Relaxed surfaces of ZnAl2GeAs4 (I-42m)

Miller indices refer to the conventional cell with roughly a = 5.7 Å, c = 11.3 Å. A slab's termination, or an adsorbate's site, needn't be the most stable one. Unless it was free, the lattice is the bulk crystal's, which may come from another functional.

A (102) slab with H added as an adsorbate (8 Al, 16 As, 4 Ge, 1 H and 4 Zn atoms, net moment 1 μB), relaxed in r2SCAN with the first 16 atoms held:
33
Lattice="5.6831 0 0 0 15.9947 0 0 0 19.9545" pbc="T T F"
As 1.486 2.024 5.438
As 1.397 6.015 5.448
As 1.375 9.931 5.537
As 1.5 13.964 5.518
Zn 0.277 0.027 6.135
Al 0.302 3.94 6.2
Ge 0.272 7.915 6.24
Al 0.267 12.025 6.239
Al 2.61 1.956 7.594
Zn 2.696 5.951 7.621
Al 2.747 9.984 7.6
Ge 2.674 14.015 7.635
As 4.122 15.985 7.739
As 4.118 3.947 7.756
As 4.147 7.962 7.807
As 4.101 12.007 7.779
As 1.345 9.953 9.633
As 1.258 1.97 9.705
As 1.269 5.961 9.686
As 1.268 13.916 9.685
Ge 5.517 3.974 9.805
Al 5.529 15.94 9.789
Al 5.563 7.997 9.878
Zn 5.486 11.883 9.878
Zn 3.051 2.156 11.306
Al 3.112 5.972 11.251
Al 3.114 13.704 11.253
Ge 2.781 9.936 11.6
As 3.996 15.911 11.697
As 4.227 7.995 11.929
As 4.383 4.026 11.959
As 4.283 11.805 12.038
H 1.784 9.882 12.769

A (102) slab with H added as an adsorbate (8 Al, 16 As, 4 Ge, 1 H and 4 Zn atoms, net moment 1 μB), relaxed in r2SCAN with the first 16 atoms held:
33
Lattice="5.6831 0 0 0 15.9947 0 0 0 19.9545" pbc="T T F"
As 1.486 2.024 5.438
As 1.397 6.015 5.448
As 1.375 9.931 5.537
As 1.5 13.964 5.518
Zn 0.277 0.027 6.135
Al 0.302 3.94 6.2
Ge 0.272 7.915 6.24
Al 0.267 12.025 6.239
Al 2.61 1.956 7.594
Zn 2.696 5.951 7.621
Al 2.747 9.984 7.6
Ge 2.674 14.015 7.635
As 4.122 15.985 7.739
As 4.118 3.947 7.756
As 4.147 7.962 7.807
As 4.101 12.007 7.779
As 1.338 9.911 9.642
As 1.282 1.954 9.714
As 1.269 5.948 9.691
Zn 5.64 11.922 9.739
As 1.268 14 9.688
Ge 5.53 3.938 9.817
Al 5.447 0 9.85
Al 5.542 7.963 9.868
Al 3.121 5.899 11.247
Zn 3.12 1.947 11.312
Al 3.076 14.167 11.278
As 4 11.903 11.6
Ge 2.693 9.811 11.657
As 4.364 3.956 11.937
As 4.245 7.94 11.962
As 4.368 15.969 12.051
H 4.753 11.866 12.904

A (102) slab with H added as an adsorbate (8 Al, 16 As, 4 Ge, 1 H and 4 Zn atoms, net moment 1 μB), relaxed in r2SCAN with the first 16 atoms held:
33
Lattice="5.6831 0 0 0 15.9947 0 0 0 19.9545" pbc="T T F"
As 1.486 2.024 5.438
As 1.397 6.015 5.448
As 1.375 9.931 5.537
As 1.5 13.964 5.518
Zn 0.277 0.027 6.135
Al 0.302 3.94 6.2
Ge 0.272 7.915 6.24
Al 0.267 12.025 6.239
Al 2.61 1.956 7.594
Zn 2.696 5.951 7.621
Al 2.747 9.984 7.6
Ge 2.674 14.015 7.635
As 4.122 15.985 7.739
As 4.118 3.947 7.756
As 4.147 7.962 7.807
As 4.101 12.007 7.779
As 1.339 9.958 9.644
As 1.268 1.984 9.708
As 1.278 5.963 9.696
As 1.28 13.921 9.695
Ge 5.52 3.978 9.805
Al 5.553 15.953 9.752
Al 5.561 8 9.88
Zn 5.486 11.891 9.862
Zn 3.047 2.18 11.309
Al 3.128 5.97 11.258
Al 3.114 13.701 11.264
Ge 2.791 9.94 11.626
As 4.018 15.926 11.699
As 4.401 4.028 11.969
As 4.245 7.988 11.95
As 4.3 11.818 12.054
H 5.001 15.836 12.837

A (102) slab with H added as an adsorbate (8 Al, 16 As, 4 Ge, 1 H and 4 Zn atoms, net moment 1 μB), relaxed in r2SCAN with the first 16 atoms held:
33
Lattice="5.6831 0 0 0 15.9947 0 0 0 19.9545" pbc="T T F"
As 1.486 2.024 5.438
As 1.397 6.015 5.448
As 1.375 9.931 5.537
As 1.5 13.964 5.518
Zn 0.277 0.027 6.135
Al 0.302 3.94 6.2
Ge 0.272 7.915 6.24
Al 0.267 12.025 6.239
Al 2.61 1.956 7.594
Zn 2.696 5.951 7.621
Al 2.747 9.984 7.6
Ge 2.674 14.015 7.635
As 4.122 15.985 7.739
As 4.118 3.947 7.756
As 4.147 7.962 7.807
As 4.101 12.007 7.779
As 1.25 1.965 9.704
As 1.333 5.958 9.702
As 1.316 9.946 9.655
As 1.283 13.978 9.694
Ge 5.551 4.001 9.778
Zn 5.552 11.957 9.831
Al 5.565 7.926 9.863
Al 5.455 15.958 9.854
Ge 3.135 9.988 11.227
Al 3.155 13.933 11.242
Zn 3.076 1.7 11.302
As 4.004 3.954 11.633
Al 2.693 6.085 11.781
As 4.256 8.025 11.946
As 4.259 11.897 12
As 4.363 15.831 12.034
H 1.8 5.961 13.087

A (102) slab with H added as an adsorbate (8 Al, 16 As, 4 Ge, 1 H and 4 Zn atoms, net moment 0.7 μB), relaxed in r2SCAN with the first 16 atoms held:
33
Lattice="5.6831 0 0 0 15.9947 0 0 0 19.9545" pbc="T T F"
As 1.486 2.024 5.438
As 1.397 6.015 5.448
As 1.375 9.931 5.537
As 1.5 13.964 5.518
Zn 0.277 0.027 6.135
Al 0.302 3.94 6.2
Ge 0.272 7.915 6.24
Al 0.267 12.025 6.239
Al 2.61 1.956 7.594
Zn 2.696 5.951 7.621
Al 2.747 9.984 7.6
Ge 2.674 14.015 7.635
As 4.122 15.985 7.739
As 4.118 3.947 7.756
As 4.147 7.962 7.807
As 4.101 12.007 7.779
As 1.269 9.809 9.648
As 1.295 1.909 9.708
As 1.313 5.908 9.709
As 1.287 13.922 9.684
Ge 5.553 3.906 9.82
H 4.312 6.24 9.846
Zn 5.567 11.877 9.827
Al 5.473 15.915 9.855
Al 5.383 7.722 9.981
Al 3.291 6.057 11.125
Ge 3.076 9.97 11.219
Al 3.167 13.914 11.224
Zn 3.129 1.724 11.305
As 4.205 3.892 11.833
As 4.248 11.875 11.974
As 4.375 15.813 12.024
As 4.191 8.116 12.177

A (102) slab (8 Al, 16 As, 4 Ge and 4 Zn atoms), relaxed in r2SCAN with the first 16 atoms held:
32
Lattice="5.6831 0 0 0 15.9947 0 0 0 19.9545" pbc="T T F"
As 1.486 2.024 5.438
As 1.397 6.015 5.448
As 1.375 9.931 5.537
As 1.5 13.964 5.518
Zn 0.277 0.027 6.135
Al 0.302 3.94 6.2
Ge 0.272 7.915 6.24
Al 0.267 12.025 6.239
Al 2.61 1.956 7.594
Zn 2.696 5.951 7.621
Al 2.747 9.984 7.6
Ge 2.674 14.015 7.635
As 4.122 15.985 7.739
As 4.118 3.947 7.756
As 4.147 7.962 7.807
As 4.101 12.007 7.779
As 1.309 9.968 9.646
As 1.277 1.947 9.712
As 1.263 5.925 9.678
As 1.274 13.988 9.699
Ge 5.513 3.918 9.823
Zn 5.539 11.979 9.826
Al 5.594 7.945 9.855
Al 5.447 15.981 9.864
Al 3.111 5.907 11.218
Ge 3.12 10.006 11.213
Zn 3.11 1.914 11.324
Al 3.141 13.99 11.256
As 4.341 3.967 11.94
As 4.23 7.994 11.919
As 4.233 11.91 12.002
As 4.322 15.908 12.018
